Relaxed structures from a DFT study of interstitial B at the 90° Shockley partial in Si (Fd-3m)

They can include metastable forms and reference structures, such as a clean host or a free molecule. Learned potentials proposed many of the starting structures, and made any amorphous part.

The defect in the dipole's cell (BSi576, charge +1), relaxed in r2SCAN:
577
Lattice="18.8602 -18.9094 0.0129 21.0645 18.9094 -0.0214 0 0 15.3992" pbc="T T T"
Si 19.636 -16.15 0.021
Si 21.824 -15.344 0.021
Si 15.05 -13.024 0.016
Si 21.739 -12.985 0.014
Si 17.275 -12.218 0.017
Si 23.925 -12.15 0.01
Si 10.543 -9.881 0.02
Si 17.255 -9.851 0.012
Si 23.911 -9.805 0.004
Si 19.484 -9.06 0.009
Si 19.522 -6.699 0.009
Si 8.264 -5.884 0.012
Si 15.071 -5.906 0.005
Si 21.753 -5.904 0.004
Si 28.377 -5.886 -0.001
Si 34.877 -3.702 0.02
Si 8.191 -3.51 0.001
Si 15.172 -3.539 0.004
Si 21.863 -3.548 0.005
Si 28.482 -3.525 -0.004
Si 3.689 -2.754 0.022
Si 17.448 -2.764 0.003
Si 24.098 -2.748 -0.002
Si 17.739 -0.414 0.012
Si 24.352 -0.399 -0.002
Si 1.084 0.397 0.031
Si 19.977 0.393 -0.002
Si 33.972 2.648 0.006
Si 20.251 2.742 0.007
Si 26.946 2.735 0.011
Si 7.336 2.793 0.003
Si 13.738 2.891 0.015
Si 29.256 3.44 0.049
Si 22.495 3.546 0.011
Si 36.187 3.519 0.002
Si 15.948 3.598 0.005
Si 29.333 5.833 0.029
Si 16.013 5.933 0.003
Si 22.61 5.903 0.006
Si 31.587 6.619 0.01
Si 18.225 6.698 0.001
Si 24.851 6.686 0.013
Si 18.255 9.042 0.002
Si 24.89 9.051 0.006
Si 13.851 9.826 0.014
Si 20.46 9.842 -0.002
Si 27.126 9.832 0.013
Si 13.838 12.162 0.032
Si 20.434 12.196 -0.003
Si 27.107 12.207 0.002
Si 16.052 12.888 0.004
Si 22.639 12.994 -0.003
Si 22.548 15.352 -0.004
Si 18.144 16.12 0.001
Si 3.35 -0.397 0.082
Si 7.629 0.43 0.075
Si 13.346 0.608 0.264
Si 31.443 -0.434 1.14
Si 11.132 0.616 1.258
Si 11.725 -3.429 1.807
Si 10.572 2.867 1.759
Si 16.313 -16.152 1.942
Si 18.515 -15.347 1.945
Si 18.418 -12.991 1.939
Si 25.025 -12.95 1.92
Si 13.893 -12.268 1.942
Si 20.627 -12.198 1.936
Si 13.891 -9.873 1.932
Si 20.599 -9.842 1.931
Si 27.196 -9.801 1.898
Si 16.132 -9.071 1.94
Si 29.415 -9.071 1.911
Si 9.43 -9.046 1.945
Si 22.809 -9.04 1.93
Si 16.17 -6.694 1.941
Si 22.844 -6.69 1.926
Si 29.418 -6.744 1.91
Si 9.439 -6.64 1.932
Si 18.418 -5.914 1.936
Si 25.061 -5.906 1.914
Si 31.584 -5.897 1.944
Si 11.691 -5.83 1.87
Si 18.524 -3.551 1.939
Si 25.164 -3.556 1.914
Si 20.776 -2.757 1.93
Si 27.389 -2.79 1.925
Si 14.062 -2.707 1.909
Si 33.618 -0.592 1.908
Si 21.012 -0.403 1.937
Si 27.585 -0.439 1.911
Si 23.261 0.404 1.917
Si 37.735 0.403 1.925
Si 16.961 2.746 1.934
Si 4.072 2.766 1.936
Si 23.587 2.751 1.938
Si 32.737 3.357 1.94
Si 19.185 3.538 1.934
Si 6.224 3.615 1.905
Si 12.706 3.728 1.919
Si 32.717 5.781 1.928
Si 19.295 5.892 1.928
Si 25.966 5.891 1.939
Si 12.731 6.035 1.924
Si 14.947 6.732 1.926
Si 21.516 6.695 1.93
Si 8.343 6.781 1.856
Si 28.261 9.038 1.939
Si 14.958 9.059 1.929
Si 21.558 9.054 1.927
Si 17.165 9.819 1.931
Si 23.78 9.85 1.928
Si 17.145 12.154 1.937
Si 23.762 12.214 1.926
Si 19.327 12.978 1.925
Si 25.984 13.014 1.926
Si 19.243 15.33 1.926
Si 21.42 16.143 1.923
Si 21.1 18.502 1.932
Si 4.842 -3.53 1.951
Si 31.585 -3.52 1.963
Si 33.821 -2.919 1.951
Si 7.064 -2.704 1.958
Si 14.528 -0.378 2.01
Si 4.478 0.419 2.005
Si 16.746 0.393 1.961
Si 30.376 2.648 2.008
Si 25.867 3.523 1.953
Si 28.231 6.641 1.963
Si 6.791 -0.337 2.11
Si 29.746 0.354 2.439
Si 11.231 -0.343 3.465
Si 9.462 3.688 3.693
Si 26.093 -9.064 3.832
Si 12.779 -9.037 3.849
Si 26.101 -6.736 3.841
Si 12.797 -6.637 3.826
Si 28.317 -6.029 3.836
Si 28.347 -3.721 3.844
Si 21.863 -3.551 3.847
Si 24.092 -2.759 3.839
Si 10.665 -2.651 3.755
Si 24.296 -0.404 3.841
Si 26.518 0.368 3.818
Si 34.465 0.388 3.838
Si 13.678 2.779 3.826
Si 36.229 3.546 3.846
Si 15.991 5.893 3.847
Si 9.447 6.014 3.759
Si 11.64 6.779 3.842
Si 11.64 9.102 3.841
Si 13.85 9.848 3.835
Si 13.838 12.186 3.834
Si 20.429 12.187 3.849
Si 27.149 12.262 3.847
Si 22.631 12.988 3.849
Si 22.538 15.344 3.847
Si 19.64 -16.144 3.874
Si 21.827 -15.34 3.873
Si 15.073 -13.002 3.864
Si 21.731 -12.99 3.863
Si 17.295 -12.208 3.865
Si 23.924 -12.191 3.856
Si 10.549 -9.874 3.864
Si 17.268 -9.846 3.86
Si 23.893 -9.848 3.852
Si 19.493 -9.059 3.857
Si 19.529 -6.7 3.855
Si 15.059 -5.876 3.865
Si 21.755 -5.905 3.851
Si 8.328 -5.803 3.866
Si 34.868 -3.643 3.895
Si 15.133 -3.499 3.871
Si 8.316 -3.387 3.857
Si 3.669 -2.76 3.868
Si 17.427 -2.75 3.868
Si 3.338 -0.401 3.878
Si 17.71 -0.4 3.931
Si 36.704 -0.412 3.852
Si 1.107 0.408 3.862
Si 13.429 0.421 3.903
Si 19.972 0.393 3.891
Si 20.255 2.743 3.861
Si 26.976 2.702 3.883
Si 34.012 2.723 3.854
Si 7.287 2.897 3.858
Si 15.896 3.543 3.853
Si 22.498 3.548 3.859
Si 29.352 5.828 3.905
Si 22.617 5.91 3.854
Si 31.607 6.629 3.857
Si 18.207 6.671 3.852
Si 24.858 6.702 3.855
Si 18.248 9.018 3.85
Si 24.906 9.074 3.851
Si 20.45 9.832 3.851
Si 27.146 9.873 3.853
Si 16.043 12.932 3.86
Si 18.149 16.137 3.852
Si 30.477 -2.838 3.965
Si 29.317 3.425 3.966
Si 7.694 0.606 4.128
Si 29.874 -0.623 4.589
Si 9.901 0.608 5.125
Si 27.679 -0.612 5.584
Si 10.438 2.853 5.626
Si 11.716 -3.438 5.741
Si 8.352 6.749 5.71
Si 16.307 -16.151 5.805
Si 18.512 -15.352 5.804
Si 18.414 -12.995 5.796
Si 25.017 -12.943 5.796
Si 13.946 -12.205 5.79
Si 20.623 -12.206 5.792
Si 20.589 -9.851 5.787
Si 13.919 -9.83 5.774
Si 27.194 -9.826 5.752
Si 22.798 -9.06 5.778
Si 29.401 -9.065 5.78
Si 9.432 -9.048 5.79
Si 16.156 -9.049 5.784
Si 16.188 -6.683 5.78
Si 22.822 -6.714 5.779
Si 29.406 -6.743 5.78
Si 9.439 -6.647 5.787
Si 31.615 -6.013 5.791
Si 18.434 -5.908 5.781
Si 25.032 -5.944 5.768
Si 11.687 -5.835 5.765
Si 31.604 -3.694 5.812
Si 18.543 -3.55 5.781
Si 25.093 -3.61 5.773
Si 4.826 -3.543 5.785
Si 27.3 -2.9 5.754
Si 20.796 -2.755 5.779
Si 33.734 -2.811 5.774
Si 7.035 -2.705 5.775
Si 14.024 -2.701 5.82
Si 21.063 -0.405 5.799
Si 33.489 -0.442 5.75
Si 4.306 0.409 5.84
Si 23.299 0.406 5.784
Si 37.764 0.408 5.775
Si 16.944 2.741 5.783
Si 4.068 2.774 5.79
Si 23.589 2.756 5.782
Si 19.176 3.53 5.781
Si 25.86 3.536 5.781
Si 32.867 3.521 5.799
Si 6.227 3.631 5.803
Si 12.651 3.585 5.751
Si 12.697 5.932 5.754
Si 19.291 5.885 5.777
Si 25.964 5.903 5.78
Si 32.788 5.891 5.782
Si 14.911 6.694 5.76
Si 21.513 6.69 5.777
Si 28.218 6.68 5.792
Si 14.938 9.035 5.754
Si 21.556 9.049 5.774
Si 28.256 9.062 5.779
Si 17.152 9.798 5.769
Si 23.777 9.844 5.775
Si 17.142 12.135 5.768
Si 23.756 12.207 5.772
Si 19.322 12.977 5.771
Si 25.976 13.004 5.771
Si 19.249 15.333 5.773
Si 21.429 16.146 5.776
Si 21.145 18.511 5.782
Si 6.519 -0.372 5.893
Si 16.584 0.399 5.855
Si 30.644 2.696 5.865
Si 14.263 -0.339 5.951
Si 31.312 0.397 6.065
Si 9.811 -0.374 7.311
Si 10.414 -2.682 7.598
Si 26.747 0.352 7.575
Si 9.458 3.677 7.587
Si 9.436 6 7.638
Si 19.629 -16.152 7.737
Si 21.819 -15.349 7.73
Si 15.068 -13.001 7.724
Si 21.731 -12.992 7.72
Si 17.29 -12.206 7.723
Si 23.918 -12.162 7.714
Si 10.551 -9.862 7.72
Si 17.263 -9.84 7.717
Si 23.898 -9.82 7.707
Si 12.789 -9.054 7.702
Si 19.49 -9.054 7.713
Si 26.106 -9.04 7.68
Si 12.82 -6.669 7.678
Si 19.526 -6.694 7.713
Si 26.132 -6.701 7.691
Si 8.265 -5.883 7.712
Si 15.078 -5.9 7.708
Si 21.756 -5.902 7.708
Si 28.346 -5.942 7.706
Si 34.846 -3.654 7.664
Si 28.396 -3.601 7.7
Si 8.192 -3.509 7.702
Si 15.177 -3.534 7.707
Si 21.864 -3.544 7.712
Si 3.691 -2.753 7.729
Si 17.454 -2.76 7.708
Si 24.1 -2.749 7.7
Si 17.746 -0.411 7.72
Si 24.437 -0.405 7.661
Si 36.729 -0.42 7.696
Si 19.99 0.391 7.71
Si 34.518 0.364 7.68
Si 20.251 2.741 7.707
Si 27.009 2.714 7.667
Si 34.012 2.702 7.73
Si 7.333 2.792 7.704
Si 13.735 2.891 7.713
Si 22.495 3.545 7.704
Si 29.316 3.472 7.7
Si 36.222 3.543 7.721
Si 15.943 3.602 7.7
Si 16.009 5.937 7.691
Si 22.609 5.904 7.703
Si 29.352 5.86 7.698
Si 31.608 6.647 7.703
Si 11.64 6.742 7.676
Si 18.223 6.696 7.699
Si 24.849 6.69 7.702
Si 18.255 9.037 7.696
Si 11.642 9.066 7.68
Si 24.89 9.055 7.701
Si 13.861 9.791 7.688
Si 20.458 9.844 7.698
Si 27.124 9.842 7.704
Si 13.856 12.113 7.687
Si 20.433 12.198 7.697
Si 27.106 12.214 7.698
Si 16.041 12.919 7.676
Si 22.638 12.997 7.7
Si 22.551 15.355 7.703
Si 18.131 16.127 7.685
Si 30.614 -2.894 7.764
Si 3.345 -0.397 7.81
Si 1.075 0.396 7.781
Si 7.628 0.429 7.777
Si 13.343 0.609 7.964
Si 31.192 -0.65 8.155
Si 11.13 0.614 8.957
Si 33.29 -0.65 9.398
Si 11.725 -3.427 9.508
Si 10.571 2.866 9.459
Si 18.408 -13 9.649
Si 25.02 -12.957 9.624
Si 13.89 -12.264 9.646
Si 20.619 -12.203 9.643
Si 13.892 -9.869 9.635
Si 20.596 -9.846 9.636
Si 27.186 -9.818 9.602
Si 16.133 -9.069 9.644
Si 29.4 -9.094 9.62
Si 9.431 -9.043 9.646
Si 22.807 -9.042 9.634
Si 29.404 -6.772 9.622
Si 16.173 -6.692 9.645
Si 22.844 -6.691 9.632
Si 9.44 -6.638 9.633
Si 31.624 -6.101 9.644
Si 18.422 -5.911 9.64
Si 25.063 -5.904 9.62
Si 11.692 -5.827 9.572
Si 31.646 -3.803 9.634
Si 25.16 -3.552 9.626
Si 18.531 -3.547 9.645
Si 33.783 -2.931 9.601
Si 20.786 -2.752 9.637
Si 27.385 -2.779 9.629
Si 14.063 -2.705 9.61
Si 21.063 -0.402 9.634
Si 27.612 -0.43 9.611
Si 23.341 0.396 9.6
Si 29.83 0.405 9.645
Si 23.602 2.749 9.617
Si 4.072 2.762 9.642
Si 16.959 2.754 9.632
Si 32.725 3.378 9.639
Si 19.186 3.54 9.633
Si 25.879 3.517 9.6
Si 6.223 3.61 9.609
Si 12.705 3.726 9.618
Si 32.715 5.796 9.629
Si 19.293 5.893 9.626
Si 25.972 5.889 9.615
Si 12.73 6.033 9.623
Si 14.949 6.721 9.621
Si 21.515 6.695 9.627
Si 28.229 6.661 9.631
Si 8.338 6.768 9.56
Si 14.962 9.044 9.618
Si 21.557 9.054 9.625
Si 28.259 9.051 9.626
Si 17.162 9.82 9.617
Si 23.78 9.848 9.625
Si 17.138 12.157 9.609
Si 23.762 12.211 9.626
Si 19.32 12.98 9.621
Si 25.985 13.01 9.628
Si 19.229 15.332 9.614
Si 21.408 16.143 9.625
Si 16.292 -16.168 9.671
Si 18.499 -15.358 9.662
Si 4.843 -3.534 9.655
Si 7.066 -2.706 9.661
Si 14.528 -0.376 9.709
Si 4.484 0.416 9.717
Si 16.745 0.399 9.661
Si 37.63 0.375 9.691
Si 30.366 2.713 9.675
Si 21.037 18.493 9.67
Si 6.796 -0.339 9.815
Si 11.233 -0.343 11.165
Si 9.463 3.682 11.395
Si 26.107 -9.041 11.535
Si 26.128 -6.702 11.545
Si 12.795 -6.64 11.528
Si 28.347 -5.967 11.548
Si 34.867 -3.676 11.54
Si 10.665 -2.651 11.456
Si 30.521 -0.638 11.541
Si 26.61 0.411 11.549
Si 13.68 2.78 11.525
Si 22.509 3.544 11.545
Si 22.621 5.907 11.547
Si 9.446 6.006 11.46
Si 18.207 6.676 11.55
Si 24.864 6.693 11.544
Si 11.639 6.767 11.545
Si 18.243 9.024 11.545
Si 11.639 9.086 11.546
Si 24.908 9.066 11.546
Si 20.448 9.831 11.549
Si 20.422 12.186 11.546
Si 27.15 12.255 11.548
Si 16.043 12.903 11.54
Si 22.627 12.982 11.548
Si 22.529 15.337 11.545
Si 18.131 16.128 11.541
Si 19.64 -16.148 11.579
Si 21.827 -15.339 11.576
Si 15.026 -13.057 11.57
Si 21.734 -12.986 11.565
Si 17.259 -12.241 11.57
Si 23.928 -12.182 11.558
Si 10.545 -9.879 11.568
Si 17.252 -9.87 11.564
Si 23.904 -9.833 11.554
Si 19.482 -9.07 11.561
Si 12.772 -9.042 11.551
Si 19.528 -6.707 11.559
Si 15.057 -5.878 11.566
Si 21.758 -5.902 11.556
Si 8.327 -5.806 11.567
Si 28.398 -3.628 11.553
Si 15.132 -3.5 11.571
Si 21.874 -3.546 11.556
Si 8.317 -3.39 11.558
Si 30.644 -2.952 11.56
Si 3.662 -2.766 11.568
Si 17.426 -2.748 11.567
Si 24.11 -2.741 11.551
Si 36.439 -0.465 11.563
Si 3.33 -0.408 11.579
Si 17.718 -0.397 11.622
Si 24.365 -0.39 11.554
Si 33.988 0.213 11.573
Si 1.094 0.402 11.563
Si 13.43 0.422 11.601
Si 19.988 0.393 11.577
Si 33.896 2.613 11.571
Si 20.262 2.744 11.555
Si 26.946 2.751 11.557
Si 7.291 2.892 11.559
Si 15.896 3.549 11.555
Si 29.244 3.49 11.606
Si 36.142 3.475 11.559
Si 15.99 5.9 11.553
Si 29.328 5.866 11.577
Si 31.592 6.623 11.558
Si 13.865 9.78 11.551
Si 27.148 9.864 11.553
Si 13.865 12.094 11.556
Si 7.706 0.604 11.828
Si 9.908 0.607 12.827
Si 10.442 2.852 13.327
Si 11.714 -3.439 13.44
Si 37.667 0.373 13.419
Si 8.352 6.748 13.41
Si 16.28 -16.176 13.493
Si 18.492 -15.365 13.498
Si 18.405 -13.005 13.493
Si 25.02 -12.942 13.495
Si 13.881 -12.273 13.49
Si 20.618 -12.205 13.49
Si 13.888 -9.878 13.473
Si 20.595 -9.847 13.486
Si 27.194 -9.828 13.453
Si 9.428 -9.054 13.493
Si 16.13 -9.079 13.483
Si 29.397 -9.07 13.479
Si 22.808 -9.042 13.477
Si 9.437 -6.651 13.489
Si 16.174 -6.703 13.478
Si 22.846 -6.69 13.479
Si 29.402 -6.749 13.483
Si 31.618 -6.072 13.487
Si 18.422 -5.919 13.479
Si 25.065 -5.895 13.47
Si 11.684 -5.838 13.465
Si 31.682 -3.77 13.493
Si 4.826 -3.55 13.483
Si 18.536 -3.558 13.477
Si 25.166 -3.546 13.474
Si 33.824 -2.942 13.488
Si 20.79 -2.757 13.477
Si 27.393 -2.771 13.476
Si 7.034 -2.708 13.473
Si 14.022 -2.701 13.519
Si 21.062 -0.406 13.488
Si 27.685 -0.432 13.455
Si 4.319 0.409 13.526
Si 16.585 0.401 13.547
Si 23.299 0.408 13.475
Si 30.372 2.627 13.517
Si 16.948 2.743 13.482
Si 4.075 2.773 13.486
Si 23.581 2.758 13.482
Si 32.708 3.365 13.501
Si 19.182 3.532 13.477
Si 25.845 3.545 13.485
Si 6.231 3.632 13.502
Si 12.655 3.582 13.453
Si 32.707 5.784 13.486
Si 12.7 5.928 13.457
Si 19.293 5.89 13.475
Si 25.957 5.907 13.482
Si 14.913 6.69 13.479
Si 21.518 6.687 13.474
Si 28.215 6.668 13.502
Si 14.94 9.029 13.488
Si 21.557 9.046 13.472
Si 28.253 9.052 13.486
Si 17.152 9.797 13.472
Si 23.78 9.836 13.473
Si 17.137 12.135 13.468
Si 23.756 12.199 13.47
Si 19.318 12.973 13.471
Si 25.976 12.995 13.471
Si 19.233 15.327 13.469
Si 21.415 16.14 13.47
Si 21.089 18.499 13.451
Si 6.528 -0.374 13.586
Si 14.263 -0.339 13.647
Si 29.994 0.265 13.563
Si 33.176 -0.71 13.699
B 31.316 -0.734 14.646
Si 9.814 -0.375 15.011
Si 10.414 -2.683 15.297
Si 30.685 -2.678 15.303
Si 34.499 0.316 15.347
Si 9.461 3.679 15.286
Si 9.439 6.002 15.337
Si 12.778 -9.068 15.399
Si 26.12 -9.014 15.375
Si 12.815 -6.679 15.375
Si 26.16 -6.667 15.388
Si 36.724 -0.429 15.386
Si 26.608 0.394 15.371
Si 11.643 6.743 15.375
Si 11.645 9.067 15.378
